Relaxed structures from a DFT study of interstitial C near the interface of SiO2 on the polar faces of 4H-SiC

They can include metastable forms and reference structures, such as a clean host or a free molecule. Learned potentials proposed many of the starting structures, and made any amorphous part.

A periodic cell (C92H8O63Si120, charge -2), relaxed in r2SCAN:
283
Lattice="11.0972 0 0 -0.4268 11.089 0 -0.8096 0.6209 25.9901" pbc="T T T"
C 4.048 4.615 0.499
C 3.163 7.611 0.623
C 10.837 0.102 0.744
C 7.95 1.026 0.734
C 4.923 1.616 0.654
C 0.961 5.285 0.721
C 6.146 6.845 0.695
C 8.263 9.008 0.705
C 1.876 2.37 0.752
C 10.003 3.035 0.772
C 7.023 3.876 0.77
C 9.176 6.053 0.806
C 0.175 8.277 0.794
C 5.291 9.801 0.782
C 2.309 10.548 0.751
Si 3.617 2.882 1.232
Si 2.745 5.838 1.164
Si 6.587 2.161 1.347
Si 5.726 5.114 1.287
Si 7.843 7.305 1.348
Si 4.868 8.071 1.329
Si 1.888 8.806 1.335
Si 7.023 10.306 1.266
Si 1.445 0.649 1.366
Si 0.593 3.565 1.377
Si 8.73 4.303 1.381
Si -0.234 6.573 1.427
Si 9.972 9.49 1.364
Si 4.024 11.028 1.362
Si 9.624 1.352 1.486
C 2.743 5.835 3.121
C 1.459 0.662 3.248
C 6.588 2.146 3.232
C 3.611 2.891 3.159
C 5.721 5.102 3.189
C 7.868 7.308 3.229
C 4.872 8.063 3.212
C 1.898 8.797 3.222
C 9.992 9.515 3.248
C 7.026 10.305 3.188
C 4.027 11.027 3.238
C 9.594 1.383 3.322
C 0.609 3.602 3.256
C 8.728 4.349 3.255
C -0.229 6.564 3.28
Si 5.303 3.381 3.842
Si 2.33 4.118 3.821
Si 4.443 6.332 3.823
Si 1.488 7.066 3.848
Si 6.587 8.563 3.837
Si 6.164 0.425 3.861
Si 3.176 1.171 3.85
Si 0.201 1.89 3.917
Si 8.292 2.628 3.891
Si 10.437 4.838 3.891
Si 7.431 5.586 3.856
Si 9.574 7.798 3.884
Si 3.6 9.299 3.861
Si 0.611 10.021 3.871
Si 8.72 10.748 3.896
C 3.178 1.172 5.746
C 5.308 3.381 5.739
C 2.332 4.124 5.731
C 7.437 5.594 5.745
C 4.45 6.339 5.725
C 1.483 7.072 5.742
C 6.588 8.564 5.734
C 6.166 0.423 5.751
C 0.194 1.898 5.789
C 8.292 2.635 5.771
C 10.434 4.85 5.769
C 9.578 7.808 5.763
C 3.603 9.303 5.75
C 0.617 10.03 5.76
C 8.72 10.761 5.775
Si 1.477 0.669 6.397
Si 9.575 1.404 6.4
Si 6.582 2.146 6.391
Si 3.607 2.892 6.383
Si 0.627 3.628 6.393
Si 8.722 4.364 6.39
Si 5.729 5.108 6.374
Si 2.755 5.845 6.38
Si -0.229 6.579 6.382
Si 7.864 7.325 6.375
Si 4.88 8.067 6.37
Si 1.901 8.799 6.385
Si 10.007 9.534 6.394
Si 7.011 10.282 6.395
Si 4.032 11.029 6.388
C 7.865 7.335 8.248
C 1.478 0.676 8.275
C 9.576 1.414 8.271
C 6.583 2.149 8.273
C 3.61 2.89 8.268
C 0.628 3.634 8.27
C 8.726 4.369 8.261
C 5.73 5.114 8.255
C 2.752 5.852 8.264
C -0.229 6.587 8.257
C 4.883 8.074 8.254
C 1.902 8.805 8.266
C 10.011 9.546 8.266
C 7.011 10.292 8.274
C 4.034 11.032 8.276
Si 7.871 0.929 8.925
Si 4.883 1.665 8.945
Si 1.908 2.407 8.918
Si 10.015 3.137 8.91
Si 7.011 3.876 8.895
Si 4.024 4.615 8.911
Si 1.047 5.358 8.915
Si 9.15 6.104 8.883
Si 6.159 6.844 8.896
Si 3.185 7.576 8.912
Si 0.193 8.311 8.902
Si 8.296 9.062 8.9
Si 5.307 9.795 8.919
Si 2.331 10.532 8.911
Si -0.664 11.277 8.904
C 9.147 6.112 10.745
C 7.879 0.94 10.818
C 1.912 2.414 10.804
C 10.019 3.142 10.786
C 7.009 3.878 10.759
C 4.02 4.62 10.789
C 1.046 5.362 10.805
C 6.155 6.854 10.772
C 3.189 7.585 10.807
C 0.193 8.311 10.781
C 8.297 9.075 10.77
C 5.309 9.803 10.813
C 2.333 10.536 10.789
C -0.659 11.287 10.777
C 4.887 1.668 10.864
Si 1.478 0.686 11.401
Si 8.71 4.391 11.381
Si 5.748 5.121 11.399
Si 2.758 5.858 11.441
Si -0.258 6.581 11.413
Si 7.866 7.333 11.405
Si 1.897 8.816 11.42
Si 10.011 9.559 11.391
Si 7.021 10.3 11.438
Si 9.595 1.429 11.455
Si 6.616 2.18 11.48
Si 3.601 2.916 11.494
Si 0.622 3.634 11.451
Si 4.899 8.081 11.464
Si 4.025 11.015 11.482
C 1.49 0.687 13.244
C 8.706 4.398 13.181
C 5.732 5.119 13.212
C 7.875 7.364 13.235
C 0.626 3.635 13.345
C 2.761 5.887 13.33
C -0.271 6.573 13.296
C 1.883 8.824 13.29
C 10.024 9.565 13.251
C 7.014 10.319 13.317
C 9.615 1.424 13.367
C 6.633 2.187 13.398
C 3.598 2.928 13.442
C 4.909 8.087 13.394
C 4.021 10.998 13.394
Si 9.565 7.831 13.84
Si 5.358 3.455 13.941
Si 10.347 4.835 13.904
Si 4.519 6.325 13.893
Si 1.423 7.105 13.89
Si 0.616 10.067 13.884
Si 8.741 10.782 13.906
Si 6.163 0.455 13.972
Si 3.166 1.161 13.964
Si 0.244 1.893 13.972
Si 8.396 2.761 13.989
Si 2.279 4.209 14.019
Si 6.66 8.572 13.954
Si 3.558 9.241 14.037
Si 7.443 5.627 14.08
H 1.281 7.164 15.339
O 4.69 6.208 15.526
O 9.525 7.982 15.471
O 0.661 10.234 15.528
O 8.736 10.55 15.537
O 6.042 0.469 15.582
O 2.964 1.018 15.59
O 0.477 1.692 15.602
O 5.48 3.641 15.572
C 9.943 4.288 15.649
O 2.049 4.502 15.637
O 6.974 8.627 15.588
C 9.066 3.257 15.717
O 3.33 8.97 15.656
Si 8.476 9.047 16.13
Si 1.511 0.578 16.22
Si 5.262 4.99 16.456
H -0.656 4.635 16.55
Si 2.467 5.158 17.076
O 2.438 6.779 17.102
Si 3.091 8.27 17.122
Si 6.208 0.769 17.16
O 7.276 1.931 17.36
Si 8.765 2.577 17.407
O 3.954 4.633 17.386
O 6.314 5.341 17.628
O 8.766 9.015 17.694
O 1.643 0.435 17.821
O 4.829 1.356 17.801
O 4.551 8.197 17.8
O 6.103 10.394 17.778
O 9.811 1.474 17.917
O 2.098 9.132 18.077
O 1.55 4.595 18.294
O 8.787 3.905 18.37
Si 5.607 9.109 18.614
H 9.314 1.012 18.68
O 8.999 6.586 18.744
Si 1.487 10.364 18.942
Si 8.413 8.082 18.962
Si 4.564 2.217 19.148
O 6.798 8.113 19.059
O 2.992 2.583 19.23
Si 5.904 5.049 19.204
O 5.478 3.504 19.363
Si 8.73 5.122 19.404
Si 1.875 3.669 19.597
O 8.217 0.73 19.75
H 4.87 5.947 19.714
O 0.083 10.075 19.684
O 4.872 9.628 19.942
O 0.51 2.958 20.094
O 7.257 5.226 20.078
O 2.524 10.706 20.166
O 9.049 8.699 20.303
O 4.947 1.24 20.377
O 9.819 4.858 20.571
Si 4.078 10.81 20.668
O 2.424 4.562 20.872
Si -0.953 9.734 20.886
Si 8.67 0.977 21.21
Si -0.583 3.52 21.17
O 9.415 2.427 21.547
O 9.439 10.978 21.624
O 1.063 6.591 21.76
O -0.12 8.949 22.047
Si 1.605 5.113 22.156
O 4.528 10.645 22.224
O 7.399 0.883 22.303
O 0.348 4.097 22.424
Si 0.234 7.564 22.741
Si 5.645 11.485 23.068
O 9.978 6.768 23.2
O 2.472 5.354 23.518
O 5.219 1.508 23.863
O 1.177 7.833 24.047
O 8.804 4.454 24.104
O 9.745 2.021 24.286
O 4.18 3.674 24.258
O 5.031 5.986 24.293
O 3.941 8.2 24.271
O 6.683 8.201 24.286
O 2.35 10.093 24.325
O 6.125 10.596 24.335
O -0.011 11.234 24.333
O 2.619 1.577 24.374
O 8.699 10.34 24.356
Si 9.586 5.857 24.463
Si 3.656 5.131 24.597
Si 4.087 2.171 24.758
Si 5.307 7.497 24.814
Si 2.436 8.543 24.76
Si 7.304 9.639 24.839
Si 1.487 11.311 24.897
Si 9.611 11.614 24.856
Si 8.783 3.103 25.028
O 7.435 2.121 25.327
O -0.103 5.628 25.285
O 8.562 6.762 25.351
H 0.987 3.007 25.647
H 6.241 4.48 25.666
H -0.655 8.851 25.689
H 4.454 10.435 25.679

A periodic cell (C92H8O63Si120, charge -1, net moment 1 μB), relaxed in r2SCAN:
283
Lattice="11.0972 0 0 -0.4268 11.089 0 -0.8096 0.6209 25.9901" pbc="T T T"
C 4.052 4.614 0.498
C 3.167 7.61 0.622
C 10.841 0.101 0.743
C 7.954 1.025 0.733
C 4.927 1.615 0.652
C 0.965 5.285 0.72
C 6.15 6.844 0.693
C 8.267 9.007 0.703
C 1.88 2.369 0.752
C 10.007 3.034 0.772
C 7.027 3.875 0.769
C 9.18 6.052 0.807
C 0.179 8.276 0.794
C 5.295 9.801 0.781
C 2.312 10.547 0.75
Si 3.621 2.881 1.228
Si 2.749 5.838 1.16
Si 6.59 2.16 1.343
Si 5.73 5.113 1.283
Si 7.847 7.304 1.345
Si 4.872 8.07 1.325
Si 1.892 8.806 1.331
Si 7.027 10.305 1.262
Si 1.449 0.648 1.363
Si 0.597 3.564 1.373
Si 8.734 4.302 1.378
Si -0.23 6.572 1.425
Si 9.976 9.489 1.361
Si 4.027 11.028 1.358
Si 9.628 1.351 1.483
C 2.747 5.834 3.121
C 1.463 0.661 3.248
C 6.592 2.144 3.232
C 3.616 2.89 3.158
C 5.725 5.101 3.188
C 7.872 7.308 3.229
C 4.876 8.062 3.212
C 1.902 8.796 3.223
C 9.996 9.514 3.248
C 7.03 10.304 3.188
C 4.032 11.027 3.237
C 9.598 1.381 3.322
C 0.613 3.601 3.255
C 8.733 4.348 3.255
C -0.224 6.563 3.281
Si 3.18 1.17 3.846
Si 5.307 3.38 3.837
Si 2.335 4.117 3.816
Si 4.447 6.331 3.818
Si 1.493 7.064 3.844
Si 6.591 8.563 3.832
Si 6.169 0.424 3.856
Si 0.206 1.889 3.913
Si 8.296 2.626 3.886
Si 10.441 4.837 3.887
Si 7.435 5.585 3.851
Si 9.579 7.797 3.879
Si 3.604 9.298 3.857
Si 0.616 10.019 3.867
Si 8.724 10.746 3.891
C 3.183 1.171 5.747
C 5.312 3.38 5.74
C 2.337 4.123 5.731
C 7.442 5.593 5.745
C 4.455 6.339 5.726
C 1.488 7.071 5.742
C 6.593 8.563 5.733
C 6.17 0.422 5.751
C 0.199 1.897 5.789
C 8.297 2.634 5.77
C 10.439 4.848 5.769
C 9.584 7.807 5.763
C 3.608 9.302 5.75
C 0.622 10.029 5.76
C 8.725 10.76 5.775
Si 1.482 0.668 6.392
Si 9.58 1.403 6.393
Si 6.587 2.144 6.384
Si 3.612 2.891 6.378
Si 0.632 3.627 6.387
Si 8.727 4.362 6.382
Si 5.733 5.107 6.367
Si 2.76 5.844 6.375
Si -0.223 6.578 6.375
Si 7.869 7.324 6.367
Si 4.885 8.067 6.364
Si 1.907 8.798 6.38
Si 10.012 9.534 6.389
Si 7.016 10.281 6.389
Si 4.037 11.028 6.382
C 7.871 7.334 8.248
C 1.483 0.676 8.276
C 9.581 1.412 8.271
C 6.587 2.147 8.273
C 3.615 2.89 8.271
C 0.634 3.633 8.271
C 8.731 4.367 8.26
C 5.735 5.113 8.256
C 2.759 5.85 8.267
C -0.222 6.587 8.256
C 4.887 8.073 8.254
C 1.908 8.804 8.267
C 10.015 9.545 8.267
C 7.016 10.291 8.275
C 4.038 11.031 8.277
Si 7.876 0.928 8.918
Si 4.887 1.663 8.94
Si 1.913 2.406 8.914
Si 10.022 3.134 8.898
Si 7.016 3.873 8.882
Si 4.03 4.614 8.906
Si 1.054 5.357 8.909
Si 9.158 6.104 8.87
Si 6.163 6.844 8.885
Si 3.189 7.576 8.907
Si 0.199 8.311 8.895
Si 8.301 9.062 8.892
Si 5.311 9.795 8.914
Si 2.336 10.531 8.906
Si -0.658 11.276 8.899
C 9.155 6.11 10.74
C 7.883 0.938 10.819
C 1.918 2.415 10.807
C 10.027 3.137 10.784
C 7.015 3.875 10.755
C 4.027 4.619 10.799
C 1.054 5.361 10.807
C 6.162 6.854 10.771
C 3.194 7.585 10.809
C 0.198 8.312 10.78
C 8.302 9.075 10.774
C 5.312 9.802 10.815
C 2.337 10.536 10.789
C -0.654 11.286 10.778
C 4.891 1.667 10.867
Si 8.725 4.38 11.34
Si 1.483 0.685 11.399
Si 0.629 3.633 11.446
Si 5.748 5.118 11.371
Si 2.763 5.861 11.442
Si -0.246 6.584 11.403
Si 7.876 7.341 11.372
Si 1.902 8.818 11.417
Si 10.02 9.559 11.387
Si 7.021 10.3 11.436
Si 9.599 1.423 11.45
Si 6.617 2.173 11.473
Si 3.606 2.913 11.496
Si 4.899 8.083 11.459
Si 4.026 11.014 11.481
C 1.493 0.69 13.244
C 8.721 4.388 13.159
C 5.747 5.12 13.216
C 7.885 7.362 13.233
C 0.624 3.635 13.344
C 2.773 5.886 13.34
C -0.261 6.573 13.292
C 1.886 8.826 13.29
C 10.027 9.565 13.251
C 7.017 10.315 13.32
C 9.617 1.423 13.371
C 6.637 2.184 13.397
C 4.913 8.087 13.397
C 4.022 10.998 13.397
C 3.604 2.934 13.458
Si 7.469 5.62 13.808
Si 9.591 7.836 13.843
Si 10.365 4.842 13.902
Si 4.521 6.335 13.906
Si 1.433 7.111 13.894
Si 0.621 10.071 13.887
Si 8.743 10.778 13.911
Si 6.16 0.449 13.978
Si 3.166 1.159 13.973
Si 0.248 1.891 13.973
Si 8.394 2.744 13.987
Si 5.366 3.441 13.951
Si 2.274 4.21 14.025
Si 6.652 8.58 13.958
Si 3.557 9.245 14.042
H 1.277 7.171 15.341
O 4.756 6.198 15.53
O 9.516 7.962 15.471
O 0.654 10.24 15.528
O 8.733 10.536 15.539
O 6.036 0.474 15.585
O 2.956 1.021 15.596
O 0.471 1.701 15.602
O 5.549 3.678 15.571
C 9.893 4.337 15.642
O 2 4.516 15.633
O 6.981 8.595 15.585
C 9.021 3.298 15.712
O 3.328 8.96 15.656
Si 8.476 9.038 16.139
Si 1.501 0.583 16.23
Si 5.198 4.963 16.5
H 10.371 4.697 16.55
Si 2.408 5.154 17.084
O 2.444 6.773 17.096
Si 3.083 8.273 17.13
Si 6.199 0.769 17.169
O 7.255 1.943 17.353
Si 8.74 2.596 17.409
O 3.888 4.585 17.37
O 6.273 5.338 17.633
O 8.764 9.006 17.699
O 1.63 0.434 17.825
O 4.817 1.351 17.806
O 4.543 8.2 17.802
O 6.105 10.39 17.77
O 9.799 1.495 17.886
O 2.082 9.13 18.073
O 1.502 4.596 18.302
O 8.762 3.923 18.365
Si 5.599 9.114 18.619
H 9.314 1.034 18.666
O 8.982 6.586 18.748
Si 1.471 10.359 18.949
Si 8.403 8.083 18.977
O 6.788 8.114 19.059
Si 4.538 2.214 19.153
O 2.968 2.589 19.214
Si 5.892 5.047 19.225
O 5.455 3.504 19.352
Si 8.722 5.126 19.42
Si 1.848 3.665 19.605
O 8.234 0.758 19.73
H 4.85 5.946 19.718
O 0.065 10.066 19.678
O 4.863 9.644 19.936
O 0.49 2.948 20.104
O 7.245 5.226 20.087
O 2.508 10.699 20.169
O 9.035 8.7 20.314
O 4.918 1.246 20.386
O 9.813 4.857 20.576
Si 4.06 10.812 20.678
O 2.41 4.56 20.867
Si -0.961 9.734 20.893
Si 8.663 0.983 21.203
Si -0.593 3.519 21.188
O 9.397 2.434 21.559
O 9.429 10.983 21.618
O 1.059 6.593 21.758
O -0.123 8.952 22.049
Si 1.601 5.117 22.16
O 4.517 10.64 22.227
O 7.384 0.872 22.279
O 0.343 4.1 22.43
Si 0.233 7.566 22.744
Si 5.64 11.48 23.067
O 9.977 6.769 23.2
O 2.475 5.356 23.514
O 5.221 1.508 23.859
O 1.18 7.834 24.045
O 8.806 4.453 24.103
O 9.747 2.02 24.285
O 4.181 3.673 24.254
O 5.035 5.985 24.291
O 3.945 8.198 24.269
O 6.687 8.2 24.284
O 2.355 10.094 24.323
O 6.129 10.595 24.332
O -0.008 11.232 24.331
O 2.621 1.577 24.372
O 8.702 10.34 24.353
Si 9.588 5.858 24.463
Si 3.66 5.131 24.594
Si 4.089 2.172 24.755
Si 5.312 7.496 24.811
Si 2.441 8.543 24.758
Si 7.308 9.637 24.836
Si 1.49 11.31 24.894
Si 9.615 11.614 24.854
Si 8.786 3.103 25.026
O 7.438 2.12 25.326
O -0.1 5.629 25.284
O 8.566 6.763 25.352
H 0.991 3.006 25.646
H 6.245 4.479 25.665
H -0.65 8.85 25.688
H 4.458 10.434 25.678

A periodic cell (C92H8O63Si120), relaxed in r2SCAN:
283
Lattice="11.0972 0 0 -0.4268 11.089 0 -0.8096 0.6209 25.9901" pbc="T T T"
C 4.055 4.615 0.497
C 3.17 7.611 0.621
C 10.844 0.102 0.743
C 7.956 1.025 0.732
C 4.929 1.616 0.651
C 0.968 5.285 0.718
C 6.153 6.845 0.693
C 8.27 9.008 0.702
C 2.315 10.548 0.749
C 1.882 2.369 0.751
C 10.009 3.035 0.771
C 7.029 3.875 0.77
C 9.182 6.052 0.807
C 0.181 8.277 0.794
C 5.298 9.801 0.78
Si 3.623 2.882 1.223
Si 2.751 5.838 1.155
Si 6.592 2.16 1.34
Si 5.733 5.114 1.279
Si 7.849 7.305 1.342
Si 4.875 8.07 1.321
Si 1.895 8.806 1.328
Si 7.03 10.306 1.258
Si 1.452 0.648 1.36
Si 0.599 3.565 1.369
Si 8.736 4.302 1.375
Si -0.227 6.573 1.422
Si 9.978 9.49 1.358
Si 4.029 11.028 1.354
Si 9.631 1.351 1.48
C 2.749 5.834 3.121
C 1.465 0.661 3.248
C 6.594 2.144 3.232
C 3.618 2.89 3.158
C 5.728 5.102 3.189
C 7.874 7.308 3.23
C 4.878 8.062 3.212
C 1.904 8.797 3.223
C 9.998 9.515 3.248
C 7.032 10.304 3.188
C 4.034 11.027 3.237
C 9.6 1.381 3.322
C 0.616 3.601 3.255
C 8.735 4.348 3.256
C -0.222 6.564 3.281
Si 3.182 1.171 3.842
Si 5.309 3.379 3.832
Si 2.337 4.117 3.811
Si 7.437 5.585 3.846
Si 4.449 6.331 3.813
Si 1.495 7.065 3.839
Si 6.593 8.563 3.827
Si 6.171 0.423 3.851
Si 0.208 1.889 3.909
Si 8.299 2.626 3.881
Si 10.444 4.837 3.882
Si 9.581 7.798 3.875
Si 3.606 9.299 3.852
Si 0.618 10.02 3.863
Si 8.726 10.746 3.887
C 3.185 1.171 5.749
C 5.314 3.38 5.74
C 2.339 4.122 5.732
C 7.444 5.593 5.747
C 4.457 6.338 5.726
C 1.491 7.071 5.743
C 6.595 8.563 5.734
C 6.172 0.421 5.752
C 0.201 1.897 5.79
C 8.299 2.633 5.771
C 10.442 4.848 5.769
C 9.586 7.807 5.764
C 3.609 9.303 5.751
C 0.623 10.029 5.762
C 8.727 10.759 5.776
Si 1.484 0.668 6.388
Si 9.582 1.402 6.387
Si 6.588 2.143 6.377
Si 3.613 2.891 6.372
Si 0.635 3.626 6.381
Si 8.729 4.361 6.373
Si 5.734 5.106 6.359
Si 2.762 5.843 6.369
Si -0.22 6.578 6.368
Si 7.871 7.325 6.359
Si 4.886 8.067 6.357
Si 1.909 8.798 6.374
Si 10.014 9.534 6.383
Si 7.018 10.28 6.383
Si 4.039 11.028 6.377
C 7.873 7.334 8.249
C 1.485 0.675 8.278
C 9.583 1.41 8.272
C 6.588 2.144 8.273
C 3.617 2.89 8.274
C 0.636 3.632 8.273
C 8.734 4.366 8.261
C 5.736 5.112 8.257
C 2.761 5.849 8.27
C -0.219 6.587 8.256
C 4.888 8.074 8.255
C 1.91 8.804 8.268
C 10.017 9.545 8.27
C 7.018 10.29 8.278
C 4.04 11.031 8.278
Si 7.878 0.926 8.913
Si 4.888 1.661 8.934
Si 1.915 2.405 8.911
Si 10.026 3.131 8.887
Si 7.017 3.869 8.868
Si 4.03 4.612 8.898
Si 1.056 5.356 8.904
Si 9.163 6.103 8.856
Si 6.163 6.845 8.871
Si 3.19 7.576 8.903
Si 0.202 8.311 8.89
Si 8.303 9.062 8.884
Si 5.312 9.795 8.909
Si 2.337 10.531 8.903
Si -0.655 11.275 8.896
C 9.159 6.108 10.737
C 7.885 0.935 10.821
C 1.92 2.416 10.811
C 10.033 3.131 10.787
C 7.017 3.871 10.752
C 4.025 4.617 10.807
C 1.057 5.36 10.809
C 6.163 6.853 10.77
C 3.195 7.584 10.811
C 0.2 8.312 10.78
C 8.305 9.077 10.782
C 5.313 9.802 10.816
C 2.337 10.537 10.79
C -0.654 11.285 10.782
C 4.891 1.666 10.869
Si 8.737 4.368 11.299
Si 5.741 5.113 11.332
Si 7.882 7.348 11.333
Si 1.485 0.685 11.399
Si 0.636 3.633 11.446
Si 2.762 5.866 11.444
Si -0.236 6.586 11.398
Si 1.903 8.82 11.416
Si 10.028 9.56 11.388
Si 7.017 10.302 11.437
Si 9.599 1.415 11.452
Si 6.615 2.164 11.468
Si 3.606 2.907 11.5
Si 4.895 8.088 11.455
Si 4.024 11.013 11.48
C 1.492 0.692 13.246
C 8.727 4.38 13.155
C 5.755 5.119 13.226
C 0.621 3.636 13.348
C 2.779 5.887 13.347
C -0.255 6.573 13.29
C 7.887 7.351 13.254
C 1.885 8.828 13.291
C 10.026 9.562 13.255
C 7.017 10.31 13.323
C 9.615 1.422 13.377
C 6.637 2.178 13.396
C 4.911 8.089 13.396
C 4.02 10.999 13.4
C 3.607 2.937 13.47
Si 7.472 5.615 13.503
Si 10.38 4.852 13.909
Si 4.515 6.352 13.918
Si 1.44 7.116 13.9
Si 9.616 7.839 13.853
Si 0.623 10.074 13.893
Si 8.743 10.773 13.918
Si 6.155 0.442 13.986
Si 3.163 1.157 13.982
Si 0.249 1.89 13.978
Si 8.384 2.725 13.993
Si 5.37 3.421 13.964
Si 2.27 4.212 14.035
Si 6.634 8.589 13.969
Si 3.551 9.25 14.048
H 1.272 7.176 15.346
O 4.795 6.198 15.527
O 9.508 7.95 15.475
O 0.648 10.245 15.531
O 8.729 10.528 15.543
O 6.031 0.475 15.588
O 2.948 1.023 15.602
O 0.465 1.707 15.606
O 5.592 3.702 15.567
C 9.855 4.373 15.638
O 1.971 4.528 15.633
O 6.984 8.576 15.585
C 8.989 3.324 15.708
O 3.327 8.955 15.655
Si 1.493 0.587 16.242
Si 8.475 9.034 16.152
Si 5.186 4.959 16.518
H 10.321 4.737 16.551
Si 2.388 5.155 17.09
O 2.452 6.771 17.089
Si 3.083 8.276 17.139
Si 6.195 0.764 17.179
O 7.241 1.952 17.342
O 3.866 4.563 17.345
Si 8.724 2.603 17.415
O 6.258 5.347 17.642
O 8.763 8.998 17.707
O 1.621 0.433 17.833
O 4.812 1.336 17.815
O 4.547 8.201 17.798
O 6.116 10.383 17.762
O 9.786 1.501 17.868
O 2.08 9.133 18.072
O 1.488 4.601 18.307
O 8.75 3.935 18.357
Si 5.598 9.116 18.625
H 9.301 1.047 18.666
O 8.973 6.583 18.749
Si 8.399 8.079 18.992
Si 1.464 10.357 18.959
O 6.784 8.114 19.065
Si 4.527 2.209 19.158
O 2.959 2.593 19.2
Si 5.888 5.044 19.242
O 5.449 3.5 19.334
Si 8.719 5.124 19.43
Si 1.84 3.663 19.612
O 8.246 0.779 19.715
H 4.84 5.938 19.729
O 0.055 10.056 19.674
O 4.854 9.659 19.927
O 0.483 2.943 20.106
O 7.242 5.221 20.097
O 2.498 10.698 20.176
O 9.031 8.694 20.325
O 4.901 1.252 20.396
O 9.814 4.853 20.576
Si 4.05 10.814 20.688
O 2.408 4.558 20.867
Si -0.963 9.731 20.901
Si 8.662 0.986 21.198
Si -0.594 3.516 21.197
O 9.392 2.435 21.563
O 9.424 10.984 21.61
O 1.058 6.593 21.757
O -0.12 8.954 22.052
Si 1.601 5.118 22.163
O 4.514 10.633 22.23
O 7.376 0.864 22.26
O 0.344 4.1 22.433
Si 0.235 7.566 22.746
Si 5.64 11.477 23.066
O 9.978 6.77 23.199
O 2.478 5.358 23.513
O 5.224 1.509 23.854
O 1.182 7.832 24.047
O 8.807 4.455 24.102
O 9.748 2.021 24.283
O 4.184 3.674 24.253
O 5.039 5.985 24.291
O 3.948 8.199 24.269
O 6.69 8.201 24.283
O 2.357 10.094 24.322
O 6.135 10.598 24.331
O -0.006 11.233 24.329
O 2.624 1.578 24.37
O 8.706 10.339 24.352
Si 9.588 5.858 24.463
Si 3.664 5.131 24.592
Si 4.091 2.172 24.75
Si 5.315 7.497 24.809
Si 2.444 8.543 24.756
Si 7.312 9.637 24.833
Si 1.492 11.311 24.891
Si 9.618 11.615 24.851
Si 8.786 3.103 25.024
O 7.439 2.12 25.326
O -0.099 5.627 25.284
O 8.568 6.764 25.354
H 0.993 3.006 25.645
H 6.248 4.48 25.664
H -0.648 8.851 25.688
H 4.46 10.434 25.677
